Relaxed structures: Pm-3m Sc3InN(100) on I-42m NiSi3P4(100)

5 cells of Sc3InN(100) on 2 of NiSi3P4(100), with [02-1] along [010]; the film is strained by +3.8% and +3.5% in the plane and −2.2% along its normal. The learned potential PET-MAD placed the film on the substrate, for up to three pairs of terminations. DFT then relaxed up to 6 Å on each side of the interface, with the rest of the substrate held and the rest of the film rigid, and the same atoms of each slab alone.

The interface (15 In, 15 N, 18 Ni, 72 P, 45 Sc and 54 Si atoms), relaxed in r2SCAN+rVV10:
219
Lattice="10.3096 0 0 0 10.3379 0 0 0 50.4" pbc="T T F"
P 4.309 2.112 7.521
P 9.464 2.112 7.521
P 0.665 3.817 7.499
P 5.82 3.817 7.499
Si 2.992 7.216 8.452
Si 8.147 7.216 8.452
Si 2.526 2.878 8.677
Si 7.68 2.878 8.677
Si 4.815 5.405 8.875
Si 9.97 5.405 8.875
Ni 4.633 0.559 9.013
Ni 9.788 0.559 9.013
P 1.307 1.265 9.815
P 6.462 1.265 9.815
P 3.951 8.951 9.791
P 9.106 8.951 9.791
P 1.39 6.361 10.002
P 6.545 6.361 10.002
P 3.64 4.067 10.277
P 8.795 4.067 10.277
Si 2.655 10.29 11.108
Si 7.809 10.29 11.108
Si 5.049 2.52 11.152
Si 10.204 2.52 11.152
Si 0.144 7.797 11.206
Si 5.299 7.797 11.206
Ni 2.431 5.259 11.567
Ni 7.586 5.259 11.567
P 1.215 3.823 12.525
P 6.37 3.823 12.525
P 3.898 6.489 12.504
P 9.053 6.489 12.504
P 3.894 1.187 12.557
P 9.049 1.187 12.557
P 1.304 9.158 12.568
P 6.459 9.158 12.568
Ni 0 0 13.815
Ni 5.155 0 13.815
Si 2.577 2.584 13.815
Si 7.732 2.584 13.815
Si 0 5.169 13.815
Si 5.155 5.169 13.815
Si 2.577 7.753 13.815
Si 7.732 7.753 13.815
P 1.245 1.228 15.061
P 6.4 1.228 15.061
P 3.823 3.942 15.148
P 8.977 3.942 15.148
P 1.332 6.396 15.148
P 6.487 6.396 15.148
P 3.91 9.11 15.061
P 9.064 9.11 15.061
Si 2.577 0 16.393
Si 7.732 0 16.393
Si 0 2.584 16.393
Si 5.155 2.584 16.393
Ni 2.577 5.169 16.393
Ni 7.732 5.169 16.393
Si 0 7.753 16.393
Si 5.155 7.753 16.393
P 1.332 3.942 17.638
P 6.487 3.942 17.638
P 3.823 6.396 17.638
P 8.977 6.396 17.638
P 3.91 1.228 17.725
P 9.064 1.228 17.725
P 1.245 9.11 17.725
P 6.4 9.11 17.725
Ni 0 0 18.97
Ni 5.155 0 18.97
Si 2.577 2.584 18.97
Si 7.732 2.584 18.97
Si 0 5.169 18.97
Si 5.155 5.169 18.97
Si 2.577 7.753 18.97
Si 7.732 7.753 18.97
P 1.245 1.228 20.215
P 6.4 1.228 20.215
P 3.91 9.11 20.215
P 9.064 9.11 20.215
P 3.823 3.942 20.302
P 8.977 3.942 20.302
P 1.332 6.396 20.302
P 6.487 6.396 20.302
Si 2.577 0 21.548
Si 7.732 0 21.548
Si 0 2.584 21.548
Si 5.155 2.584 21.548
Ni 2.577 5.169 21.548
Ni 7.732 5.169 21.548
Si 0 7.753 21.548
Si 5.155 7.753 21.548
P 1.332 3.942 22.793
P 6.487 3.942 22.793
P 3.823 6.396 22.793
P 8.977 6.396 22.793
P 3.91 1.228 22.88
P 9.064 1.228 22.88
P 1.245 9.11 22.88
P 6.4 9.11 22.88
Ni 0 0 24.125
Ni 5.155 0 24.125
Si 2.577 2.584 24.125
Si 7.732 2.584 24.125
Si 0 5.169 24.125
Si 5.155 5.169 24.125
Si 2.577 7.753 24.125
Si 7.732 7.753 24.125
P 1.231 1.237 25.39
P 6.395 1.23 25.36
P 1.334 6.397 25.432
P 3.914 9.112 25.389
P 9.071 9.103 25.358
P 3.794 3.925 25.471
P 8.941 3.963 25.481
P 6.549 6.368 25.455
Si 5.136 2.572 26.707
Si 10.246 2.588 26.714
Ni 2.523 5.141 26.696
Si 10.307 7.719 26.686
Si 5.261 7.754 26.674
Si 2.539 10.323 26.745
Si 7.713 10.317 26.679
Ni 7.763 5.196 26.805
P 3.894 6.402 27.792
P 6.438 3.908 27.955
P 1.197 3.965 27.966
P 3.923 1.161 28.105
P 8.995 1.207 28.055
P 9.068 6.456 28.073
P 1.312 8.96 28.082
P 6.55 9.004 28.057
Si 7.152 2.073 29.127
Si 2.429 2.545 29.188
Si 3.066 7.954 29.246
Ni 4.753 9.727 29.17
Ni 10.197 10.11 29.222
Si 5.166 5.271 29.302
Si 0.46 5.669 29.343
Si 8.649 8.383 29.307
P 3.387 4.373 30.367
P 1.407 0.999 30.501
P 7.811 3.114 30.96
P 5.764 9.145 30.988
Sc 1.756 6.214 31.653
Sc 5 6.895 31.687
Sc 3.556 10.139 31.805
Sc 6.744 0.938 31.913
Sc 5.528 3.842 31.949
Sc 8.979 5.172 31.895
Sc 0.442 9.244 31.894
Sc 9.815 1.997 32.054
Sc 2.488 2.841 32.114
Sc 7.845 8.206 32.055
N 4.639 1.891 32.232
N 6.916 6.218 32.234
N 2.352 8.299 32.208
N 0.515 3.966 32.266
N 8.8 10.299 32.266
Sc 2.608 8.142 34.229
Sc 4.655 1.876 34.285
Sc 0.569 4.113 34.288
In 3.663 5.09 34.275
Sc 6.767 6.043 34.27
In 9.861 7.151 34.307
Sc 8.798 10.256 34.309
In 1.563 0.908 34.394
In 7.758 3.004 34.406
In 5.701 9.183 34.362
Sc 6.742 0.928 36.497
N 4.68 1.961 36.498
Sc 9.836 1.961 36.498
Sc 2.618 2.996 36.497
N 0.556 4.029 36.498
Sc 5.712 4.028 36.498
Sc 8.804 5.064 36.497
Sc 1.588 6.096 36.498
N 6.742 6.097 36.498
Sc 4.68 7.131 36.497
N 2.618 8.164 36.498
Sc 7.774 8.163 36.498
Sc 0.556 9.199 36.497
Sc 3.65 10.231 36.498
N 8.804 10.232 36.498
In 1.591 0.929 38.621
In 7.776 2.996 38.621
In 3.653 5.064 38.621
In 9.838 7.131 38.621
In 5.714 9.199 38.621
Sc 4.681 1.96 38.662
Sc 0.557 4.027 38.662
Sc 6.743 6.095 38.662
Sc 2.619 8.162 38.662
Sc 8.805 10.23 38.662
Sc 6.742 0.93 40.824
N 4.679 1.965 40.828
Sc 9.838 1.962 40.822
Sc 2.618 2.997 40.824
N 0.555 4.033 40.828
Sc 5.714 4.03 40.822
Sc 8.804 5.065 40.824
Sc 1.59 6.097 40.822
N 6.741 6.101 40.828
Sc 4.68 7.133 40.824
N 2.617 8.168 40.828
Sc 7.776 8.165 40.822
Sc 0.556 9.2 40.824
Sc 3.652 10.232 40.822
N 8.803 10.236 40.828
In 1.589 0.928 42.818
In 7.774 2.996 42.818
In 3.651 5.064 42.818
In 9.836 7.131 42.818
In 5.713 9.199 42.818
Sc 4.68 1.961 42.934
Sc 0.556 4.029 42.934
Sc 6.742 6.097 42.934
Sc 2.618 8.164 42.934
Sc 8.803 10.232 42.934

The strained slab of Pm-3m Sc3InN(100) alone (15 In, 15 N and 45 Sc atoms), relaxed in r2SCAN+rVV10:
75
Lattice="10.3096 0 0 0 10.3379 0 0 0 24" pbc="T T F"
Sc 6.702 0.911 6.55
N 4.644 1.937 6.617
Sc 9.8 1.947 6.551
Sc 2.578 2.978 6.55
N 0.519 4.004 6.617
Sc 5.676 4.015 6.552
Sc 8.766 5.045 6.55
Sc 1.553 6.084 6.552
N 6.705 6.073 6.617
Sc 4.641 7.113 6.55
N 2.581 8.14 6.617
Sc 7.738 8.149 6.551
Sc 0.516 9.181 6.55
Sc 3.613 10.217 6.552
N 8.767 10.207 6.617
In 1.55 0.909 8.752
Sc 4.643 1.946 8.773
In 7.736 2.977 8.752
Sc 0.519 4.014 8.773
In 3.612 5.044 8.752
Sc 6.705 6.081 8.773
In 9.798 7.112 8.752
Sc 2.582 8.149 8.774
In 5.674 9.179 8.752
Sc 8.766 10.217 8.773
Sc 6.705 0.912 10.959
N 4.643 1.945 10.96
Sc 9.799 1.944 10.96
Sc 2.581 2.979 10.959
N 0.519 4.012 10.96
Sc 5.675 4.012 10.96
Sc 8.767 5.047 10.959
Sc 1.551 6.079 10.96
N 6.705 6.08 10.96
Sc 4.643 7.115 10.959
N 2.581 8.148 10.96
Sc 7.737 8.147 10.96
Sc 0.519 9.182 10.959
Sc 3.613 10.214 10.96
N 8.767 10.215 10.96
In 1.554 0.912 13.083
Sc 4.644 1.943 13.124
In 7.739 2.98 13.083
Sc 0.52 4.011 13.124
In 3.615 5.047 13.083
Sc 6.706 6.078 13.124
In 9.801 7.115 13.083
Sc 2.582 8.146 13.124
In 5.677 9.182 13.083
Sc 8.768 10.213 13.124
Sc 6.705 0.913 15.286
N 4.642 1.949 15.29
Sc 9.801 1.945 15.284
Sc 2.581 2.981 15.286
N 0.518 4.016 15.29
Sc 5.677 4.013 15.284
Sc 8.767 5.048 15.286
Sc 1.553 6.081 15.284
N 6.704 6.084 15.29
Sc 4.643 7.116 15.286
Sc 7.739 8.148 15.284
N 2.58 8.152 15.29
Sc 0.519 9.184 15.286
Sc 3.615 10.216 15.284
N 8.766 10.219 15.29
In 1.552 0.912 17.28
In 7.737 2.979 17.28
In 3.614 5.047 17.28
In 9.799 7.115 17.28
In 5.676 9.182 17.28
Sc 4.643 1.945 17.396
Sc 0.519 4.013 17.396
Sc 6.705 6.08 17.396
Sc 2.581 8.148 17.396
Sc 8.766 10.215 17.396

The interface (15 In, 15 N, 18 Ni, 72 P, 45 Sc and 54 Si atoms), relaxed in r2SCAN+rVV10:
219
Lattice="10.3096 0 0 0 10.3379 0 0 0 50.4" pbc="T T F"
P 1.704 4.576 7.608
P 6.859 4.576 7.608
P 3.296 6.228 7.672
P 8.451 6.228 7.672
Si 2.792 2.784 8.664
Si 7.947 2.784 8.664
Si 5.099 5.339 8.94
Si 10.254 5.339 8.94
Si 2.261 7.88 9.011
Si 7.415 7.88 9.011
Ni 0.871 9.695 9.341
Ni 6.026 9.695 9.341
P 1.3 1.422 9.9
P 6.455 1.422 9.9
P 4.037 9.041 10
P 9.192 9.041 10
P 3.863 3.975 10.273
P 9.018 3.975 10.273
P 1.308 6.384 10.421
P 6.463 6.384 10.421
Si 2.551 10.32 11.187
Si 7.705 10.32 11.187
Si 5.148 2.533 11.398
Si 10.303 2.533 11.398
Si 0.029 7.822 11.507
Si 5.184 7.822 11.507
Ni 2.603 5.135 11.588
Ni 7.757 5.135 11.588
P 3.869 1.187 12.713
P 9.023 1.187 12.713
P 1.305 3.881 12.698
P 6.46 3.881 12.698
P 3.838 6.439 12.717
P 8.993 6.439 12.717
P 1.314 9.171 12.766
P 6.469 9.171 12.766
Ni 0 0 14.006
Ni 5.155 0 14.006
Si 2.577 2.584 14.006
Si 7.732 2.584 14.006
Si 0 5.169 14.006
Si 5.155 5.169 14.006
Si 2.577 7.753 14.006
Si 7.732 7.753 14.006
P 1.245 1.228 15.251
P 6.4 1.228 15.251
P 3.823 3.942 15.338
P 8.977 3.942 15.338
P 1.332 6.396 15.338
P 6.487 6.396 15.338
P 3.91 9.11 15.251
P 9.064 9.11 15.251
Si 2.577 0 16.583
Si 7.732 0 16.583
Si 0 2.584 16.583
Si 5.155 2.584 16.583
Ni 2.577 5.169 16.583
Ni 7.732 5.169 16.583
Si 0 7.753 16.583
Si 5.155 7.753 16.583
P 1.332 3.942 17.828
P 6.487 3.942 17.828
P 3.823 6.396 17.828
P 8.977 6.396 17.828
P 3.91 1.228 17.915
P 9.064 1.228 17.915
P 1.245 9.11 17.915
P 6.4 9.11 17.915
Ni 0 0 19.16
Ni 5.155 0 19.16
Si 2.577 2.584 19.16
Si 7.732 2.584 19.16
Si 0 5.169 19.16
Si 5.155 5.169 19.16
Si 2.577 7.753 19.16
Si 7.732 7.753 19.16
P 1.245 1.228 20.406
P 6.4 1.228 20.406
P 3.91 9.11 20.406
P 9.064 9.11 20.406
P 3.823 3.942 20.493
P 8.977 3.942 20.493
P 1.332 6.396 20.493
P 6.487 6.396 20.493
Si 2.577 0 21.738
Si 7.732 0 21.738
Si 0 2.584 21.738
Si 5.155 2.584 21.738
Ni 2.577 5.169 21.738
Ni 7.732 5.169 21.738
Si 0 7.753 21.738
Si 5.155 7.753 21.738
P 1.332 3.942 22.983
P 6.487 3.942 22.983
P 3.823 6.396 22.983
P 8.977 6.396 22.983
P 3.91 1.228 23.07
P 9.064 1.228 23.07
P 1.245 9.11 23.07
P 6.4 9.11 23.07
Ni 0 0 24.315
Ni 5.155 0 24.315
Si 2.577 2.584 24.315
Si 7.732 2.584 24.315
Si 0 5.169 24.315
Si 5.155 5.169 24.315
Si 2.577 7.753 24.315
Si 7.732 7.753 24.315
P 6.393 1.262 25.519
P 9.107 9.064 25.526
P 9.056 3.841 25.644
P 3.773 3.979 25.638
P 6.494 6.395 25.589
P 3.889 9.117 25.592
P 1.396 1.113 25.673
P 1.326 6.414 25.676
Ni 7.751 5.124 26.739
Si 5.098 2.612 26.834
Si 5.158 7.723 26.825
Si 7.719 10.286 26.752
Si 0.057 2.43 26.925
Ni 2.568 5.204 26.933
Si 10.286 7.725 26.974
Si 2.729 10.098 27.336
P 6.503 3.924 27.956
P 1.306 3.933 28.119
P 8.792 6.413 28.066
P 6.33 9.193 28.073
P 3.838 6.488 28.16
P 9.007 0.988 28.276
P 4.029 1.357 28.415
P 1.017 9.079 28.557
Si 7.256 2.145 29.195
Si 8.08 8.327 29.234
Si 3.211 8.501 29.202
Si 9.991 4.965 29.301
Si 5.39 5.297 29.383
Si 2.424 2.503 29.554
Ni 9.673 9.827 29.881
Ni 5.443 1.305 30.196
P 8.932 3.144 30.341
P 4.019 4.008 30.529
P 0.394 6.298 30.924
P 6.55 8.267 30.958
Sc 1.358 8.599 31.453
Sc 0.424 1.48 31.591
Sc 7.588 0.198 31.692
Sc 6.632 3.406 31.723
Sc 4.392 9.361 31.737
N 9.725 9.718 31.901
Sc 5.454 6.265 31.98
Sc 8.564 7.341 32.046
N 5.454 1.085 32.087
Sc 3.473 2.148 32.09
Sc 2.416 5.333 32.106
N 3.501 7.291 32.188
N 1.336 3.35 32.283
Sc 9.662 4.414 32.295
N 7.559 5.388 32.27
Sc 9.695 9.588 34.053
In 2.41 0.136 34.186
Sc 5.577 1.158 34.159
Sc 3.414 7.473 34.214
In 8.577 2.223 34.252
Sc 1.405 3.18 34.289
In 4.5 4.265 34.332
Sc 7.488 5.32 34.294
In 6.561 8.456 34.326
In 0.363 6.446 34.39
Sc 7.576 0.174 36.437
Sc 0.36 1.206 36.437
N 5.514 1.206 36.437
Sc 3.453 2.241 36.437
N 1.39 3.274 36.437
Sc 6.546 3.273 36.437
Sc 9.638 4.309 36.437
Sc 2.422 5.341 36.437
N 7.576 5.342 36.437
Sc 5.514 6.376 36.437
N 3.452 7.409 36.437
Sc 8.608 7.409 36.437
Sc 1.391 8.444 36.437
Sc 4.484 9.476 36.437
N 9.638 9.477 36.437
In 2.425 0.174 38.561
Sc 5.515 1.205 38.601
In 8.611 2.241 38.561
Sc 1.391 3.272 38.601
In 4.487 4.309 38.561
Sc 7.577 5.34 38.601
In 0.363 6.376 38.561
Sc 3.453 7.408 38.601
In 6.549 8.444 38.561
Sc 9.639 9.475 38.601
Sc 7.576 0.175 40.764
Sc 0.363 1.207 40.762
N 5.513 1.21 40.768
Sc 3.452 2.243 40.764
N 1.389 3.278 40.768
Sc 6.548 3.275 40.762
Sc 9.638 4.31 40.764
Sc 2.425 5.342 40.762
N 7.575 5.346 40.768
Sc 5.514 6.378 40.764
N 3.451 7.413 40.768
Sc 8.61 7.41 40.762
Sc 1.39 8.445 40.764
Sc 4.487 9.477 40.762
N 9.637 9.481 40.768
In 2.423 0.174 42.758
In 8.609 2.241 42.758
In 4.485 4.309 42.758
In 0.361 6.376 42.758
In 6.547 8.444 42.758
Sc 5.514 1.207 42.874
Sc 1.39 3.274 42.874
Sc 7.576 5.342 42.874
Sc 3.452 7.409 42.874
Sc 9.638 9.477 42.874

The interface (15 In, 15 N, 18 Ni, 72 P, 45 Sc and 54 Si atoms), relaxed in r2SCAN+rVV10:
219
Lattice="10.3096 0 0 0 10.3379 0 0 0 50.4" pbc="T T F"
P 4.309 2.112 7.603
P 9.464 2.112 7.603
P 0.665 3.817 7.581
P 5.82 3.817 7.581
Si 2.992 7.216 8.534
Si 8.147 7.216 8.534
Si 2.526 2.878 8.759
Si 7.68 2.878 8.759
Si 4.815 5.405 8.957
Si 9.97 5.405 8.957
Ni 4.633 0.559 9.095
Ni 9.788 0.559 9.095
P 1.307 1.265 9.897
P 6.462 1.265 9.897
P 3.951 8.951 9.873
P 9.106 8.951 9.873
P 1.39 6.361 10.084
P 6.545 6.361 10.084
P 3.64 4.067 10.359
P 8.795 4.067 10.359
Si 5.049 2.52 11.234
Si 10.204 2.52 11.234
Si 2.655 10.29 11.19
Si 7.809 10.29 11.19
Si 0.144 7.797 11.288
Si 5.299 7.797 11.288
Ni 2.431 5.259 11.649
Ni 7.586 5.259 11.649
P 3.894 1.187 12.639
P 9.049 1.187 12.639
P 1.215 3.823 12.607
P 6.37 3.823 12.607
P 3.898 6.489 12.586
P 9.053 6.489 12.586
P 1.304 9.158 12.65
P 6.459 9.158 12.65
Ni 0 0 13.897
Ni 5.155 0 13.897
Si 2.577 2.584 13.897
Si 7.732 2.584 13.897
Si 0 5.169 13.897
Si 5.155 5.169 13.897
Si 2.577 7.753 13.897
Si 7.732 7.753 13.897
P 1.245 1.228 15.143
P 6.4 1.228 15.143
P 3.91 9.11 15.143
P 9.064 9.11 15.143
P 3.823 3.942 15.23
P 8.977 3.942 15.23
P 1.332 6.396 15.23
P 6.487 6.396 15.23
Si 2.577 0 16.475
Si 7.732 0 16.475
Si 0 2.584 16.475
Si 5.155 2.584 16.475
Ni 2.577 5.169 16.475
Ni 7.732 5.169 16.475
Si 0 7.753 16.475
Si 5.155 7.753 16.475
P 1.332 3.942 17.72
P 6.487 3.942 17.72
P 3.823 6.396 17.72
P 8.977 6.396 17.72
P 3.91 1.228 17.807
P 9.064 1.228 17.807
P 1.245 9.11 17.807
P 6.4 9.11 17.807
Ni 0 0 19.052
Ni 5.155 0 19.052
Si 2.577 2.584 19.052
Si 7.732 2.584 19.052
Si 0 5.169 19.052
Si 5.155 5.169 19.052
Si 2.577 7.753 19.052
Si 7.732 7.753 19.052
P 1.245 1.228 20.297
P 6.4 1.228 20.297
P 3.91 9.11 20.297
P 9.064 9.11 20.297
P 3.823 3.942 20.384
P 8.977 3.942 20.384
P 1.332 6.396 20.384
P 6.487 6.396 20.384
Si 2.577 0 21.63
Si 7.732 0 21.63
Si 0 2.584 21.63
Si 5.155 2.584 21.63
Ni 2.577 5.169 21.63
Ni 7.732 5.169 21.63
Si 0 7.753 21.63
Si 5.155 7.753 21.63
P 1.332 3.942 22.875
P 6.487 3.942 22.875
P 3.823 6.396 22.875
P 8.977 6.396 22.875
P 3.91 1.228 22.962
P 9.064 1.228 22.962
P 1.245 9.11 22.962
P 6.4 9.11 22.962
Ni 0 0 24.207
Ni 5.155 0 24.207
Si 2.577 2.584 24.207
Si 7.732 2.584 24.207
Si 0 5.169 24.207
Si 5.155 5.169 24.207
Si 2.577 7.753 24.207
Si 7.732 7.753 24.207
P 1.266 1.218 25.45
P 6.374 1.236 25.426
P 8.942 3.97 25.53
P 1.346 6.412 25.517
P 6.53 6.386 25.543
P 3.947 9.072 25.479
P 9.071 9.102 25.483
P 3.786 3.95 25.56
Si 10.289 2.614 26.707
Si 5.104 2.549 26.775
Ni 2.606 5.249 26.799
Ni 7.794 5.224 26.842
Si 0.077 7.75 26.83
Si 5.234 7.708 26.843
Si 2.573 10.29 26.793
Si 7.646 10.316 26.77
P 1.216 4.044 27.909
P 6.403 3.961 27.928
P 8.964 1.289 28.014
P 3.886 6.452 28.109
P 9.039 6.501 28.138
P 3.897 1.128 28.182
P 1.387 9.02 28.207
P 6.489 9.049 28.245
Si 2.326 2.523 29.122
Ni 10.079 10.18 29.129
Si 7.544 2.57 29.255
Si 8.589 8.488 29.273
Si 3.32 8.298 29.384
Si 5.269 5.204 29.463
Si 0.084 5.276 29.532
Ni 4.976 10.025 29.534
P 0.688 1.517 30.272
P 3.862 3.615 30.287
P 8.48 4.27 30.491
P 6.704 0.842 30.622
Sc 8.895 9.954 31.787
Sc 4.547 1.726 31.95
Sc 0.536 3.701 31.867
Sc 6.703 5.808 31.853
Sc 2.535 7.911 31.996
In 5.566 8.84 31.99
In 9.842 6.893 32.134
In 1.664 0.569 32.362
In 7.696 2.691 32.364
In 3.524 4.929 32.36
Sc 6.696 0.611 34.133
Sc 7.714 7.91 34.081
N 8.738 9.941 34.146
N 4.664 1.705 34.202
Sc 9.804 1.662 34.246
N 0.477 3.738 34.194
Sc 8.761 4.829 34.195
Sc 1.493 5.829 34.223
N 6.704 5.85 34.165
Sc 4.661 6.901 34.155
N 2.582 7.894 34.212
Sc 0.487 8.907 34.19
Sc 3.651 9.962 34.215
Sc 2.567 2.732 34.271
Sc 5.646 3.796 34.25
Sc 6.704 5.853 36.348
Sc 8.736 9.952 36.345
In 1.546 0.648 36.402
Sc 4.673 1.691 36.364
In 7.725 2.723 36.39
Sc 0.486 3.764 36.364
In 3.598 4.811 36.399
In 9.771 6.872 36.381
Sc 2.579 7.897 36.363
In 5.681 8.931 36.38
Sc 6.697 0.663 38.549
N 4.634 1.696 38.55
Sc 9.79 1.695 38.55
Sc 2.573 2.73 38.549
N 0.51 3.763 38.55
Sc 5.666 3.762 38.55
Sc 8.759 4.798 38.549
Sc 1.542 5.83 38.55
N 6.696 5.831 38.55
Sc 4.635 6.865 38.549
N 2.572 7.898 38.55
Sc 7.728 7.898 38.55
Sc 0.511 8.933 38.549
Sc 3.604 9.965 38.55
N 8.758 9.966 38.55
In 1.547 0.662 40.746
Sc 4.635 1.695 40.712
In 7.733 2.73 40.746
Sc 0.511 3.762 40.712
In 3.609 4.798 40.746
Sc 6.697 5.83 40.712
In 9.795 6.865 40.746
Sc 2.573 7.897 40.712
In 5.671 8.933 40.746
Sc 8.759 9.965 40.712
Sc 6.693 0.668 42.903
N 4.638 1.699 42.855
Sc 9.787 1.699 42.902
Sc 2.569 2.735 42.903
N 0.514 3.767 42.855
Sc 5.663 3.767 42.902
Sc 8.755 4.803 42.903
Sc 1.539 5.834 42.902
N 6.699 5.834 42.855
Sc 4.631 6.87 42.903
N 2.576 7.902 42.855
Sc 7.725 7.902 42.902
Sc 0.507 8.938 42.903
Sc 3.601 9.97 42.902
N 8.761 9.969 42.855

The strained slab of Pm-3m Sc3InN(100) alone (15 In, 15 N and 45 Sc atoms), relaxed in r2SCAN+rVV10:
75
Lattice="10.3096 0 0 0 10.3379 0 0 0 24" pbc="T T F"
Sc 4.645 1.727 6.537
Sc 0.522 3.794 6.537
Sc 6.707 5.862 6.537
Sc 2.582 7.93 6.537
Sc 8.769 9.997 6.537
In 1.552 0.693 6.658
In 7.738 2.761 6.658
In 3.614 4.828 6.658
In 9.8 6.896 6.658
In 5.676 8.963 6.658
Sc 6.707 0.693 8.651
N 4.645 1.727 8.662
Sc 9.8 1.727 8.652
Sc 2.583 2.761 8.652
N 0.521 3.795 8.662
Sc 5.676 3.795 8.651
Sc 8.769 4.828 8.651
Sc 1.552 5.862 8.652
N 6.707 5.862 8.662
Sc 4.645 6.896 8.651
N 2.583 7.93 8.662
Sc 7.738 7.93 8.651
Sc 0.521 8.964 8.652
Sc 3.614 9.997 8.652
N 8.769 9.998 8.662
In 1.552 0.694 10.874
Sc 4.646 1.727 10.851
In 7.738 2.761 10.874
Sc 0.521 3.795 10.851
In 3.614 4.829 10.874
Sc 6.707 5.863 10.851
In 9.8 6.896 10.874
Sc 2.583 7.93 10.851
In 5.676 8.964 10.874
Sc 8.769 9.998 10.851
Sc 6.707 0.695 13.042
N 4.645 1.728 13.042
Sc 9.8 1.727 13.043
Sc 2.583 2.762 13.042
N 0.521 3.795 13.042
Sc 5.676 3.794 13.043
Sc 8.769 4.83 13.042
Sc 1.553 5.862 13.043
N 6.706 5.863 13.042
Sc 4.645 6.897 13.042
N 2.583 7.93 13.042
Sc 7.738 7.93 13.043
Sc 0.521 8.965 13.042
Sc 3.615 9.997 13.043
N 8.768 9.998 13.042
In 1.557 0.694 15.238
Sc 4.645 1.727 15.204
In 7.743 2.762 15.238
Sc 0.521 3.794 15.204
In 3.619 4.83 15.238
Sc 6.707 5.862 15.204
In 9.805 6.897 15.238
Sc 2.583 7.929 15.204
In 5.681 8.965 15.238
Sc 8.769 9.997 15.204
N 4.648 1.731 17.348
N 0.524 3.799 17.348
N 6.71 5.866 17.348
N 2.586 7.934 17.348
N 8.771 10.001 17.348
Sc 6.703 0.7 17.395
Sc 9.797 1.731 17.395
Sc 2.579 2.767 17.395
Sc 5.673 3.799 17.395
Sc 8.765 4.835 17.395
Sc 1.55 5.866 17.395
Sc 4.641 6.902 17.395
Sc 7.735 7.934 17.395
Sc 0.517 8.97 17.395
Sc 3.611 10.002 17.395
